Relaxed structures from a DFT study of interstitial B at the (101) twin boundary in MnP-type NiSi

They can include metastable forms and reference structures, such as a clean host or a free molecule. Learned potentials proposed many of the starting structures, and made any amorphous part.

A periodic cell (BNi112Si112), relaxed in r2SCAN with the first 40 atoms held:
225
Lattice="6.6893 7.5588 0 -6.6893 7.5588 0 0 0 26.6576" pbc="T T T"
Si -4.18 5.128 0.208
Si 2.509 5.129 0.208
Si -0.836 4.463 0.3
Ni -2.244 6.385 0.345
Ni 0.572 6.385 0.345
Ni 4.445 6.385 0.345
Si -0.836 12.023 0.3
Ni 0.572 13.943 0.345
Ni -2.636 4.137 1.7
Ni 0.964 4.137 1.699
Ni -2.636 11.696 1.7
Ni 0.964 11.696 1.699
Si 0.841 1.821 1.822
Ni -4.182 7.773 1.778
Ni 2.507 7.773 1.778
Si -2.514 9.378 1.822
Si 0.841 9.38 1.822
Si 4.175 9.378 1.822
Ni -0.835 7.816 1.908
Ni 5.854 7.816 1.908
Ni -0.835 4.036 24.75
Ni -0.835 11.595 24.75
Si -2.514 5.599 24.836
Si 0.841 5.6 24.835
Si 4.175 5.599 24.836
Si 0.841 13.159 24.835
Ni 2.507 3.994 24.88
Ni 2.507 11.553 24.88
Ni -5.725 7.917 24.958
Ni -2.636 7.916 24.958
Ni 0.964 7.916 24.958
Ni 4.053 7.916 24.958
Ni -2.244 2.605 26.313
Ni 0.572 2.605 26.313
Ni -2.244 10.165 26.313
Ni 0.572 10.164 26.313
Si -0.836 8.243 26.357
Si 5.853 8.243 26.357
Si -4.18 8.908 26.449
Si 2.509 8.908 26.449
Si -2.507 6.305 2.584
Si 0.833 6.302 2.584
Si 4.183 6.303 2.585
Si 0.83 13.861 2.584
Si -0.836 4.369 3.19
Si -0.836 11.927 3.196
Si 2.507 4.404 3.316
Si 2.507 11.964 3.313
Si -4.184 8.865 3.826
Si 2.509 8.862 3.826
Si -0.839 1.303 3.883
Si -0.835 8.865 3.882
Ni -2.505 2.866 4.025
Ni 0.827 2.867 4.025
Ni -2.505 10.427 4.026
Ni 0.833 10.426 4.026
Ni -4.186 6.613 4.131
Ni -0.835 6.577 4.137
Ni 2.507 6.611 4.134
Ni -0.838 14.134 4.14
Ni -0.836 4.368 5.498
Ni 2.504 4.374 5.546
Ni -5.853 8.22 5.459
Ni -2.514 8.221 5.45
Ni 0.848 8.221 5.459
Ni 4.175 8.213 5.457
Ni -0.831 11.933 5.505
Ni 2.51 11.926 5.54
Si -2.507 5.951 5.666
Si 0.834 5.961 5.693
Si 4.183 5.95 5.686
Si 0.837 13.519 5.694
Si -2.507 2.853 6.291
Si 0.823 2.866 6.296
Si -2.507 10.428 6.293
Si 0.841 10.425 6.296
Si -4.187 8.506 7.018
Si -0.831 8.5 7.014
Si 2.508 8.491 7.04
Si 5.853 8.486 7.035
Si -4.177 5.401 7.639
Si -0.844 5.394 7.625
Si -0.827 12.965 7.642
Si 2.496 5.414 7.654
Ni -5.842 6.989 7.829
Ni -2.51 6.992 7.759
Ni 0.818 6.99 7.828
Ni 4.18 6.986 7.798
Ni -0.852 3.136 7.87
Ni 2.501 3.146 7.864
Ni -0.833 10.701 7.859
Ni 2.521 10.698 7.875
Ni -2.507 4.733 9.203
Ni 0.815 4.787 9.195
Ni 4.182 4.765 9.187
Ni 0.855 12.345 9.196
Ni -4.178 8.491 9.292
Ni -0.84 8.491 9.292
Ni 2.501 8.489 9.309
Ni 5.861 8.488 9.309
Si 0.828 2.496 9.431
Si -2.51 10.063 9.45
Si 0.841 10.054 9.431
Si 4.181 10.043 9.518
Si -2.509 6.931 9.961
Si 4.181 6.97 10.036
Si -5.803 6.997 10.143
Si 0.783 6.999 10.143
Si 2.49 5.076 10.724
Si -0.818 12.636 10.725
Si -4.176 5.041 10.762
Si -0.84 5.043 10.762
Ni 0.844 3.532 11.417
Ni 0.824 11.091 11.417
Si -0.83 1.969 11.516
Si 2.498 9.53 11.517
Si -4.159 9.562 11.457
Si -0.862 9.561 11.457
Ni -2.51 11.177 11.463
Ni -2.509 3.567 11.59
Ni 2.578 7.217 11.62
Ni 5.782 7.216 11.621
Ni -3.932 7.241 11.685
Ni -1.087 7.241 11.685
Ni -0.532 4.919 12.995
Ni 2.29 4.946 12.976
Si -5.827 6.856 13.034
Si 0.809 6.857 13.034
Ni -0.621 12.504 12.976
Ni 2.202 12.478 12.995
Si 4.179 6.313 13.099
B -2.509 8.061 13.144
Si -2.51 5.925 13.176
Si -2.509 10.332 13.509
Si 0.853 3.071 13.62
Si 4.18 9.927 13.56
Si 0.819 10.63 13.62
Ni -0.557 1.153 13.678
Ni -4.341 8.741 13.661
Ni -0.677 8.741 13.661
Ni 2.229 8.711 13.678
Ni -0.948 3.389 15.031
Ni 2.619 10.948 15.033
Ni 2.61 3.439 15.053
Si 2.506 5.757 15.143
Ni -2.509 7.289 15.085
Ni 4.18 7.359 15.109
Ni -0.938 10.998 15.052
Si -0.837 13.315 15.144
Si -4.2 5.695 15.184
Si -0.821 5.694 15.185
Ni -5.825 7.304 15.234
Ni 0.804 7.304 15.234
Si -0.82 1.24 15.924
Si -4.177 8.824 15.928
Si -0.841 8.825 15.928
Si 2.492 8.797 15.924
Si 0.831 3.184 16.54
Si 0.839 10.742 16.54
Si -2.508 3.146 16.639
Si -2.508 10.707 16.645
Si -2.509 6.241 17.175
Si 0.831 6.25 17.219
Si 4.181 6.26 17.152
Si 0.84 13.808 17.219
Ni -0.832 4.677 17.366
Ni 2.51 4.699 17.355
Ni 2.505 12.236 17.365
Ni -0.837 12.257 17.356
Ni 0.844 0.973 17.474
Ni -2.508 8.496 17.459
Ni 0.826 8.532 17.474
Ni 4.182 8.504 17.463
Ni 0.835 3.189 18.836
Ni -4.176 6.901 18.791
Ni -0.844 6.898 18.796
Ni 2.511 6.903 18.782
Ni 5.849 6.9 18.787
Ni 0.832 10.748 18.836
Ni -2.509 3.189 18.871
Ni -2.509 10.755 18.875
Si -0.836 1.6 19.024
Si -4.18 9.169 19.013
Si -0.84 9.161 19.027
Si 2.505 9.167 19.01
Si -0.833 4.694 19.638
Si 2.506 4.704 19.626
Si -0.834 12.257 19.63
Si 2.505 12.258 19.633
Si -5.858 6.63 20.36
Si -2.507 6.623 20.366
Si 0.833 6.63 20.359
Si 4.183 6.628 20.362
Si 0.835 2.166 20.968
Si -2.507 9.72 20.977
Si 0.836 9.725 20.968
Si 4.182 9.717 20.979
Ni -4.181 8.136 21.116
Ni 2.507 8.136 21.116
Ni -2.514 4.423 21.205
Ni 0.845 4.427 21.201
Ni -0.835 8.138 21.157
Ni 5.855 8.137 21.158
Ni -2.514 11.986 21.203
Ni 0.839 11.986 21.201
Ni -0.836 2.791 22.52
Ni -0.837 10.349 22.519
Ni -4.182 10.384 22.525
Ni 2.506 10.385 22.526
Ni -5.86 6.642 22.631
Ni -2.505 6.64 22.632
Ni 0.831 6.642 22.63
Ni 4.184 6.641 22.63
Si -4.183 5.079 22.83
Si -0.836 5.078 22.773
Si 2.508 5.078 22.83
Si -0.838 12.637 22.774
Si -4.182 8.179 23.343
Si 2.507 8.18 23.343
Si -0.836 8.145 23.465
Si 5.853 8.145 23.465
Si 0.832 2.522 24.073
Si -2.506 10.081 24.074
Si 0.832 10.08 24.073
Si 4.183 10.082 24.073

A periodic cell (BNi112Si112), relaxed in r2SCAN with the first 40 atoms held:
225
Lattice="6.6893 7.5588 0 -6.6893 7.5588 0 0 0 26.6576" pbc="T T T"
Si -4.18 5.128 0.208
Si 2.509 5.129 0.208
Si -0.836 4.463 0.3
Ni -2.244 6.385 0.345
Ni 0.572 6.385 0.345
Ni 4.445 6.385 0.345
Si -0.836 12.023 0.3
Ni 0.572 13.943 0.345
Ni -2.636 4.137 1.7
Ni 0.964 4.137 1.699
Ni -2.636 11.696 1.7
Ni 0.964 11.696 1.699
Si 0.841 1.821 1.822
Ni -4.182 7.773 1.778
Ni 2.507 7.773 1.778
Si -2.514 9.378 1.822
Si 0.841 9.38 1.822
Si 4.175 9.378 1.822
Ni -0.835 7.816 1.908
Ni 5.854 7.816 1.908
Ni -0.835 4.036 24.75
Ni -0.835 11.595 24.75
Si -2.514 5.599 24.836
Si 0.841 5.6 24.835
Si 4.175 5.599 24.836
Si 0.841 13.159 24.835
Ni 2.507 3.994 24.88
Ni 2.507 11.553 24.88
Ni -5.725 7.917 24.958
Ni -2.636 7.916 24.958
Ni 0.964 7.916 24.958
Ni 4.053 7.916 24.958
Ni -2.244 2.605 26.313
Ni 0.572 2.605 26.313
Ni -2.244 10.165 26.313
Ni 0.572 10.164 26.313
Si -0.836 8.243 26.357
Si 5.853 8.243 26.357
Si -4.18 8.908 26.449
Si 2.509 8.908 26.449
Si -2.505 6.304 2.582
Si 0.829 6.302 2.582
Si 4.18 6.305 2.581
Si 0.834 13.862 2.581
Si -0.837 4.37 3.191
Si -0.837 11.93 3.182
Si 2.507 4.407 3.31
Si 2.509 11.966 3.311
Si -4.181 8.866 3.822
Si 2.505 8.866 3.822
Si -0.838 1.307 3.877
Si -0.838 8.865 3.881
Ni -2.506 2.87 4.02
Ni 0.83 2.87 4.02
Ni -2.506 10.428 4.019
Ni 0.83 10.428 4.018
Ni -4.178 6.614 4.127
Ni -0.838 6.578 4.137
Ni 2.502 6.614 4.126
Ni -0.837 14.137 4.128
Ni -5.846 8.223 5.444
Ni 4.172 8.222 5.442
Ni -0.835 4.375 5.498
Ni 2.505 4.372 5.535
Ni -2.513 8.221 5.451
Ni 0.84 8.222 5.451
Ni -0.835 11.929 5.481
Ni 2.511 11.933 5.536
Si -2.507 5.96 5.685
Si 0.835 5.961 5.686
Si 4.181 5.952 5.66
Si 0.835 13.515 5.667
Si -2.509 2.868 6.286
Si 0.832 2.868 6.286
Si -2.506 10.425 6.286
Si 0.83 10.426 6.284
Si -0.838 0.945 7.002
Si -4.182 8.5 7.018
Si -0.836 8.493 7.024
Si 2.506 8.502 7.016
Si -4.181 5.418 7.638
Si -0.838 5.41 7.629
Si 2.502 5.413 7.635
Si -0.838 12.956 7.602
Ni -5.863 6.994 7.772
Ni -2.506 6.996 7.806
Ni 0.83 6.995 7.811
Ni 4.182 6.993 7.758
Ni -0.838 10.696 7.848
Ni 2.506 3.146 7.856
Ni -0.84 3.151 7.853
Ni 2.507 10.708 7.856
Ni -2.509 4.79 9.191
Ni 0.834 4.792 9.188
Ni 4.19 4.76 9.152
Ni 0.826 12.33 9.155
Ni -0.841 0.951 9.266
Ni -4.197 8.504 9.276
Ni -0.831 8.476 9.305
Ni 2.519 8.505 9.275
Si 0.828 2.513 9.45
Si -2.508 10.043 9.446
Si 0.835 10.051 9.443
Si 4.182 10.076 9.457
Si -5.9 6.979 10.027
Si 4.209 6.963 9.989
Si -2.518 7 10.081
Si 0.857 7.001 10.1
Si -4.205 5.084 10.715
Si -0.835 5.082 10.735
Si 2.527 5.073 10.715
Si -0.835 12.63 10.72
Ni -2.512 3.609 11.45
Ni 0.826 3.595 11.434
Ni -2.509 11.143 11.419
Ni 0.837 11.134 11.413
Si -0.845 2.001 11.517
Si -4.19 9.57 11.501
Si -0.839 9.566 11.477
Si 2.515 9.565 11.503
Ni 5.802 7.25 11.585
Ni -4.254 7.272 11.551
Ni 2.633 7.262 11.563
Ni -0.847 7.232 11.685
Ni -4.317 4.937 12.969
Ni 2.535 4.907 12.969
Ni -0.781 4.986 12.999
Si -2.767 6.635 13.049
Si 1.079 6.706 13.033
Ni -0.766 12.519 12.97
Si 4.224 6.644 13.148
Si -5.904 6.797 13.101
Si 4.189 10.381 13.518
Si -2.534 10.505 13.535
Si 0.825 2.956 13.552
Si 0.859 10.589 13.566
Ni -0.788 1.149 13.687
Ni -4.225 8.719 13.665
Ni 2.463 8.72 13.67
Ni -0.796 8.873 13.701
B -0.851 6.898 13.764
Ni -0.871 3.375 15.059
Ni 2.511 3.428 15.062
Si 2.498 5.75 15.141
Ni -0.858 11.024 15.061
Ni 2.563 10.99 15.056
Si -4.168 5.752 15.151
Ni -5.85 7.331 15.242
Ni -2.41 7.318 15.172
Ni 0.74 7.313 15.178
Ni 4.176 7.337 15.237
Si -0.836 13.315 15.158
Si -0.838 5.58 15.35
Si -4.156 8.8 15.907
Si 2.486 8.802 15.909
Si -0.835 1.239 15.951
Si -0.835 8.911 15.969
Si -2.514 3.135 16.633
Si 0.838 3.14 16.601
Si -2.525 10.748 16.611
Si 0.858 10.755 16.584
Si -2.506 6.247 17.215
Si 4.176 6.238 17.208
Si 0.834 6.252 17.215
Si 0.842 13.802 17.208
Ni -0.832 4.65 17.431
Ni 2.493 4.688 17.373
Ni -0.832 12.245 17.373
Ni 2.519 12.247 17.376
Ni -5.831 8.516 17.49
Ni -2.504 8.517 17.471
Ni 0.833 8.523 17.468
Ni 4.161 8.508 17.492
Ni -4.174 6.9 18.8
Ni -0.836 6.9 18.819
Ni 2.5 6.899 18.799
Ni 5.854 6.894 18.802
Ni -2.507 3.184 18.879
Ni 0.833 3.183 18.868
Ni -2.51 10.751 18.867
Ni 0.838 10.751 18.858
Si -0.836 1.59 19.029
Si -4.175 9.168 19.023
Si -0.835 9.163 19.032
Si 2.5 9.166 19.024
Si 2.507 4.698 19.639
Si -0.835 12.249 19.641
Si 2.507 12.258 19.642
Si -0.835 4.69 19.681
Si -5.855 6.627 20.368
Si -2.505 6.623 20.378
Si 0.832 6.624 20.378
Si 4.182 6.627 20.366
Si 0.836 2.156 20.983
Si -2.506 9.722 20.98
Si 0.836 9.723 20.977
Si 4.183 9.713 20.988
Ni -4.177 8.133 21.122
Ni 2.506 8.132 21.123
Ni -2.521 4.42 21.219
Ni 0.85 4.42 21.219
Ni -0.835 8.139 21.167
Ni 5.854 8.133 21.166
Ni -2.514 11.986 21.21
Ni 0.84 11.987 21.212
Ni -0.836 2.789 22.525
Ni -0.837 10.35 22.522
Ni -4.179 10.384 22.529
Ni 2.506 10.384 22.53
Ni -5.858 6.642 22.635
Ni -2.504 6.64 22.64
Ni 0.831 6.641 22.641
Ni 4.184 6.641 22.634
Si -4.184 5.079 22.836
Si -0.837 5.077 22.778
Si 2.51 5.079 22.836
Si -0.838 12.639 22.777
Si -4.181 8.18 23.347
Si 2.508 8.181 23.348
Si -0.837 8.146 23.47
Si 5.853 8.144 23.47
Si 0.833 2.521 24.075
Si -2.506 10.081 24.076
Si 0.832 10.081 24.076
Si 4.183 10.081 24.076

A periodic cell (BNi112Si112), relaxed in r2SCAN with the first 40 atoms held:
225
Lattice="6.6893 7.5588 0 -6.6893 7.5588 0 0 0 26.6576" pbc="T T T"
Si -4.18 5.128 0.208
Si 2.509 5.129 0.208
Si -0.836 4.463 0.3
Ni -2.244 6.385 0.345
Ni 0.572 6.385 0.345
Ni 4.445 6.385 0.345
Si -0.836 12.023 0.3
Ni 0.572 13.943 0.345
Ni -2.636 4.137 1.7
Ni 0.964 4.137 1.699
Ni -2.636 11.696 1.7
Ni 0.964 11.696 1.699
Si 0.841 1.821 1.822
Ni -4.182 7.773 1.778
Ni 2.507 7.773 1.778
Si -2.514 9.378 1.822
Si 0.841 9.38 1.822
Si 4.175 9.378 1.822
Ni -0.835 7.816 1.908
Ni 5.854 7.816 1.908
Ni -0.835 4.036 24.75
Ni -0.835 11.595 24.75
Si -2.514 5.599 24.836
Si 0.841 5.6 24.835
Si 4.175 5.599 24.836
Si 0.841 13.159 24.835
Ni 2.507 3.994 24.88
Ni 2.507 11.553 24.88
Ni -5.725 7.917 24.958
Ni -2.636 7.916 24.958
Ni 0.964 7.916 24.958
Ni 4.053 7.916 24.958
Ni -2.244 2.605 26.313
Ni 0.572 2.605 26.313
Ni -2.244 10.165 26.313
Ni 0.572 10.164 26.313
Si -0.836 8.243 26.357
Si 5.853 8.243 26.357
Si -4.18 8.908 26.449
Si 2.509 8.908 26.449
Si -2.506 6.302 2.582
Si 0.832 6.301 2.582
Si 4.182 6.302 2.582
Si 0.831 13.859 2.582
Si -0.837 4.366 3.187
Si -0.837 11.925 3.188
Si 2.508 4.402 3.31
Si 2.508 11.959 3.31
Si -4.183 8.857 3.822
Si 2.507 8.859 3.824
Si -0.842 1.3 3.878
Si -0.834 8.859 3.878
Ni -2.506 2.862 4.024
Ni 0.83 2.861 4.016
Ni -2.506 10.42 4.017
Ni 0.83 10.421 4.022
Ni -4.183 6.605 4.127
Ni -0.836 6.569 4.134
Ni 2.506 6.606 4.13
Ni -0.839 14.128 4.134
Ni -5.857 8.201 5.439
Ni -2.507 8.2 5.438
Ni 0.842 8.209 5.447
Ni 4.173 8.208 5.448
Ni -0.833 4.356 5.492
Ni 2.508 4.36 5.534
Ni -0.839 11.915 5.493
Ni 2.507 11.912 5.535
Si -2.508 5.934 5.669
Si 0.835 5.945 5.681
Si 4.181 5.943 5.677
Si 0.835 13.496 5.675
Si -2.507 2.848 6.292
Si 0.832 2.846 6.279
Si -2.509 10.404 6.28
Si 0.83 10.408 6.29
Si -4.184 8.477 6.981
Si -0.837 8.474 7.012
Si 2.506 8.477 7.022
Si 5.854 8.474 7.014
Si -4.185 5.379 7.643
Si -0.832 5.381 7.62
Si 2.505 5.393 7.639
Si -0.845 12.941 7.622
Ni 2.506 3.125 7.843
Ni -5.856 6.964 7.79
Ni -2.512 6.965 7.777
Ni 0.828 6.973 7.801
Ni 4.181 6.974 7.789
Ni -0.83 3.118 7.854
Ni -0.846 10.678 7.853
Ni 2.505 10.677 7.86
Ni -2.486 4.73 9.166
Ni 0.836 4.747 9.19
Ni 4.178 4.739 9.188
Ni -4.186 8.431 9.228
Ni 0.811 12.298 9.169
Ni -0.848 8.468 9.282
Ni 2.503 8.469 9.286
Ni 5.868 8.47 9.285
Si 0.836 2.475 9.442
Si -2.512 10.029 9.444
Si 0.827 10.025 9.449
Si 4.186 10.02 9.451
Si -2.503 6.916 10.021
Si 4.197 6.969 10.043
Si -5.859 6.922 10.06
Si 0.811 6.98 10.078
Si -4.183 5.019 10.706
Si -0.813 5.025 10.75
Si 2.507 5.133 10.69
Si -0.862 12.583 10.753
Si -4.183 9.362 11.309
Ni -2.507 3.561 11.423
Ni 0.828 11.112 11.415
Si -0.829 1.973 11.517
Ni 0.928 3.536 11.478
Si -0.853 9.533 11.506
Si 2.504 9.539 11.502
Ni -2.609 11.1 11.488
Ni -4.141 7.157 11.597
Ni -0.9 7.213 11.604
Ni 2.535 7.247 11.596
Ni 5.842 7.21 11.598
B 2.522 3.122 12.894
Ni -4.243 4.931 12.971
Ni -0.777 4.945 12.988
Ni 2.455 5.096 12.957
Ni -0.779 12.5 12.993
Si -2.52 6.583 13.143
Si 4.205 6.713 13.127
Si -5.843 6.75 13.101
Si 0.813 6.822 13.087
Si 4.135 10.412 13.508
Si 0.594 2.938 13.626
Si -2.254 10.405 13.609
Si 0.885 10.584 13.56
Ni -0.854 1.13 13.688
Ni -0.693 8.72 13.689
Ni 2.43 8.741 13.688
Ni -4.237 8.769 13.659
Ni 2.519 3.455 14.974
Ni -0.967 3.483 15.093
Si -4.177 5.781 15.141
Ni 2.564 11.029 15.073
Ni -0.769 11.052 15.105
Si -0.849 5.785 15.158
Si 2.507 5.789 15.181
Ni -5.846 7.375 15.223
Ni -2.508 7.39 15.205
Ni 0.83 7.354 15.245
Ni 4.179 7.365 15.237
Si -0.831 13.35 15.157
Si -0.854 1.295 15.942
Si 2.508 8.85 15.939
Si -4.183 8.862 15.924
Si -0.812 8.865 15.943
Si 0.811 3.223 16.556
Si -2.5 10.781 16.578
Si 0.881 10.759 16.627
Si -2.536 3.184 16.671
Si -2.511 6.297 17.201
Si 0.834 6.273 17.216
Si 4.181 6.264 17.211
Si 0.842 13.853 17.206
Ni -4.178 4.732 17.391
Ni -0.847 4.726 17.384
Ni 2.502 4.699 17.352
Ni -0.82 12.284 17.382
Ni 0.836 1.013 17.47
Ni 4.176 8.539 17.505
Ni -2.507 8.57 17.467
Ni 0.844 8.552 17.502
Ni 0.835 3.216 18.847
Ni -4.181 6.935 18.799
Ni -0.838 6.926 18.806
Ni 2.508 6.92 18.805
Ni 5.854 6.923 18.806
Ni -2.512 3.214 18.9
Ni -2.513 10.776 18.852
Ni 0.84 10.774 18.884
Si -0.833 1.626 19.037
Si -4.183 9.197 19.016
Si -0.839 9.19 19.033
Si 2.507 9.185 19.041
Si -0.835 4.718 19.647
Si 2.507 4.72 19.629
Si -0.835 12.274 19.645
Si -4.181 4.731 19.651
Si -5.857 6.648 20.372
Si -2.505 6.648 20.372
Si 0.834 6.647 20.372
Si 4.182 6.645 20.372
Si 0.836 2.182 20.971
Si -2.507 9.74 20.973
Si 0.836 9.736 20.99
Si 4.183 9.733 20.997
Ni 2.509 8.149 21.133
Ni -4.18 8.155 21.119
Ni -2.512 4.443 21.216
Ni 0.843 4.443 21.207
Ni -0.837 8.155 21.163
Ni 5.856 8.152 21.166
Ni -2.516 12 21.206
Ni 0.841 12.002 21.214
Ni -0.832 2.799 22.526
Ni 2.507 2.834 22.527
Ni -0.842 10.358 22.524
Ni 2.507 10.394 22.535
Ni -5.859 6.65 22.638
Ni -2.505 6.65 22.637
Ni 0.831 6.649 22.638
Ni 4.184 6.649 22.638
Si -4.182 5.087 22.837
Si -0.835 5.087 22.78
Si 2.508 5.086 22.833
Si -0.839 12.645 22.779
Si -4.181 8.186 23.345
Si 2.508 8.187 23.353
Si -0.838 8.15 23.468
Si 5.854 8.15 23.47
Si 0.834 2.524 24.076
Si -2.508 10.083 24.076
Si 0.83 10.083 24.076
Si 4.186 10.084 24.077

A periodic cell (BNi112Si112), relaxed in r2SCAN with the first 40 atoms held:
225
Lattice="6.6893 7.5588 0 -6.6893 7.5588 0 0 0 26.6576" pbc="T T T"
Si -4.18 5.128 0.208
Si 2.509 5.129 0.208
Si -0.836 4.463 0.3
Ni -2.244 6.385 0.345
Ni 0.572 6.385 0.345
Ni 4.445 6.385 0.345
Si -0.836 12.023 0.3
Ni 0.572 13.943 0.345
Ni -2.636 4.137 1.7
Ni 0.964 4.137 1.699
Ni -2.636 11.696 1.7
Ni 0.964 11.696 1.699
Si 0.841 1.821 1.822
Ni -4.182 7.773 1.778
Ni 2.507 7.773 1.778
Si -2.514 9.378 1.822
Si 0.841 9.38 1.822
Si 4.175 9.378 1.822
Ni -0.835 7.816 1.908
Ni 5.854 7.816 1.908
Ni -0.835 4.036 24.75
Ni -0.835 11.595 24.75
Si -2.514 5.599 24.836
Si 0.841 5.6 24.835
Si 4.175 5.599 24.836
Si 0.841 13.159 24.835
Ni 2.507 3.994 24.88
Ni 2.507 11.553 24.88
Ni -5.725 7.917 24.958
Ni -2.636 7.916 24.958
Ni 0.964 7.916 24.958
Ni 4.053 7.916 24.958
Ni -2.244 2.605 26.313
Ni 0.572 2.605 26.313
Ni -2.244 10.165 26.313
Ni 0.572 10.164 26.313
Si -0.836 8.243 26.357
Si 5.853 8.243 26.357
Si -4.18 8.908 26.449
Si 2.509 8.908 26.449
Si -2.505 6.303 2.583
Si 0.831 6.302 2.585
Si 4.181 6.303 2.583
Si 0.832 13.862 2.584
Si -0.838 4.368 3.196
Si -0.838 11.927 3.19
Si 2.509 4.403 3.316
Si 2.509 11.963 3.313
Si -4.18 8.864 3.826
Si 2.506 8.86 3.826
Si -0.839 1.305 3.883
Si -0.835 8.86 3.883
Ni -2.508 2.866 4.026
Ni 0.83 2.868 4.026
Ni -2.502 10.424 4.026
Ni 0.83 10.424 4.025
Ni -4.179 6.612 4.131
Ni -0.838 6.574 4.14
Ni 2.507 6.609 4.134
Ni -0.841 14.134 4.137
Ni -0.84 4.372 5.505
Ni 2.514 4.371 5.545
Ni -5.847 8.219 5.45
Ni -2.509 8.217 5.459
Ni 0.842 8.211 5.458
Ni 4.169 8.218 5.459
Ni -0.835 11.925 5.498
Ni 2.508 11.924 5.539
Si 0.836 5.948 5.687
Si -2.508 5.958 5.693
Si 4.184 5.958 5.693
Si 0.835 13.507 5.667
Si -2.516 2.863 6.296
Si 0.832 2.866 6.293
Si -2.497 10.422 6.296
Si 0.832 10.409 6.291
Si -4.175 8.503 7.019
Si -0.838 8.482 7.035
Si 2.509 8.488 7.04
Si 5.846 8.497 7.013
Si -4.188 5.398 7.638
Si -0.849 5.404 7.642
Si -0.833 12.949 7.625
Si 2.518 5.411 7.654
Ni -5.857 6.989 7.76
Ni -2.525 6.987 7.829
Ni 0.834 6.983 7.798
Ni 4.195 6.987 7.828
Ni -0.843 3.14 7.859
Ni 2.513 3.143 7.864
Ni -0.824 10.692 7.871
Ni 2.493 10.695 7.874
Ni -2.527 4.783 9.195
Ni 0.835 4.762 9.187
Ni 4.203 4.783 9.196
Ni 0.835 12.289 9.203
Ni -4.185 8.488 9.292
Ni -0.844 8.485 9.309
Ni 2.517 8.485 9.309
Ni 5.856 8.487 9.291
Si 0.835 2.502 9.449
Si -2.503 10.051 9.432
Si 4.174 10.052 9.431
Si 0.835 10.04 9.518
Si -5.855 6.927 9.962
Si 0.835 6.967 10.037
Si -2.56 6.995 10.142
Si 4.232 6.995 10.142
Si -0.854 5.074 10.724
Si 2.527 5.073 10.724
Si -4.185 5.039 10.761
Si -0.832 12.598 10.762
Ni -2.5 3.529 11.418
Ni -2.519 11.088 11.418
Si -0.814 2 11.457
Ni 0.835 3.615 11.462
Si -0.846 9.526 11.517
Si 2.515 9.526 11.518
Si -4.206 9.559 11.458
Ni -0.767 7.213 11.62
Ni 2.438 7.213 11.62
Ni 0.835 11.123 11.589
Ni -4.43 7.238 11.684
Ni 6.1 7.238 11.685
Ni -3.877 4.915 12.994
Ni -1.052 4.943 12.976
Ni 2.723 4.942 12.976
Si -2.536 6.853 13.035
Si 4.206 6.853 13.035
Ni -1.141 12.474 12.995
Si 0.836 6.315 13.1
B -5.853 8.057 13.144
Si 0.835 13.482 13.175
Si 0.837 2.774 13.509
Si -2.492 3.067 13.62
Si 0.836 9.928 13.562
Si -2.526 10.626 13.62
Ni -0.995 1.18 13.661
Ni -4.022 8.739 13.661
Ni -1.114 8.708 13.678
Ni 2.785 8.707 13.678
Ni -0.727 10.945 15.032
Ni 2.399 10.945 15.033
Ni -0.737 3.437 15.053
Ni 2.408 3.437 15.053
Si -0.839 5.754 15.144
Si 2.508 5.754 15.144
Ni -5.855 7.286 15.084
Ni 0.834 7.357 15.111
Si -4.165 5.692 15.184
Ni -2.539 7.302 15.235
Ni 4.21 7.302 15.235
Si -0.855 13.251 15.185
Si -0.831 1.262 15.928
Si -4.186 8.821 15.929
Si -0.853 8.796 15.924
Si 2.525 8.795 15.925
Si -2.512 3.181 16.541
Si -2.504 10.74 16.541
Si 0.835 3.145 16.645
Si 0.835 10.702 16.638
Si -2.513 6.247 17.219
Si 4.185 6.247 17.219
Si 0.835 6.257 17.153
Si 0.835 13.797 17.175
Ni -0.835 4.695 17.356
Ni 2.507 4.696 17.356
Ni -0.84 12.233 17.365
Ni 2.512 12.233 17.365
Ni -5.855 8.493 17.459
Ni -2.517 8.53 17.474
Ni 0.835 8.502 17.463
Ni 4.192 8.53 17.474
Ni -2.508 3.187 18.836
Ni -4.188 6.9 18.791
Ni -0.834 6.898 18.787
Ni 2.504 6.901 18.782
Ni 5.858 6.896 18.796
Ni -2.511 10.747 18.836
Ni 0.833 3.194 18.875
Ni 0.834 10.746 18.871
Si -0.835 1.6 19.026
Si -4.185 9.167 19.014
Si -0.839 9.158 19.024
Si 2.509 9.165 19.011
Si -0.839 4.696 19.63
Si 2.51 4.702 19.626
Si -0.84 12.251 19.637
Si 2.511 12.257 19.633
Si -5.857 6.622 20.366
Si -2.506 6.629 20.36
Si 0.832 6.627 20.362
Si 4.182 6.629 20.36
Si 0.836 2.16 20.977
Si -2.507 9.724 20.969
Si 0.835 9.716 20.979
Si 4.181 9.723 20.969
Ni -4.18 8.135 21.116
Ni 2.51 8.134 21.116
Ni -2.512 4.425 21.201
Ni 0.841 4.427 21.203
Ni -0.837 8.136 21.158
Ni 5.853 8.136 21.158
Ni -2.517 11.985 21.201
Ni 0.841 11.981 21.205
Ni -0.838 2.789 22.519
Ni -0.839 10.349 22.52
Ni -4.181 10.384 22.525
Ni 2.509 10.384 22.526
Ni -5.859 6.64 22.632
Ni -2.505 6.64 22.631
Ni 0.831 6.641 22.63
Ni 4.184 6.64 22.631
Si -4.181 5.078 22.83
Si -0.837 5.078 22.773
Si 2.507 5.077 22.829
Si -0.839 12.636 22.773
Si -4.181 8.179 23.344
Si 2.508 8.179 23.343
Si -0.838 8.144 23.465
Si 5.852 8.143 23.465
Si 0.832 2.521 24.073
Si -2.506 10.081 24.074
Si 0.832 10.08 24.073
Si 4.184 10.081 24.074
